Relaxed crystal structures

RhAsPo (P213), relaxed in r2SCAN+rVV10:
{"group": "P2_13", "cell": {"a": 6.301}, "sites": [["Rh", "4a", 0.0191, 0.0191, 0.0191], ["As", "4a", 0.6233, 0.6233, 0.6233], ["Po", "4a", 0.374, 0.374, 0.374]]}

RhSbTe (P213), relaxed in r2SCAN+rVV10:
{"group": "P2_13", "cell": {"a": 6.422}, "sites": [["Rh", "4a", 0.0019, 0.0019, 0.0019], ["Sb", "4a", 0.6268, 0.6268, 0.6268], ["Te", "4a", 0.3736, 0.3736, 0.3736]]}

PtSnTe (P213), relaxed in r2SCAN+rVV10:
{"group": "P2_13", "cell": {"a": 6.515}, "sites": [["Pt", "4a", 0.2531, 0.2531, 0.2531], ["Sn", "4a", 0.8764, 0.8764, 0.8764], ["Te", "4a", 0.623, 0.623, 0.623]]}
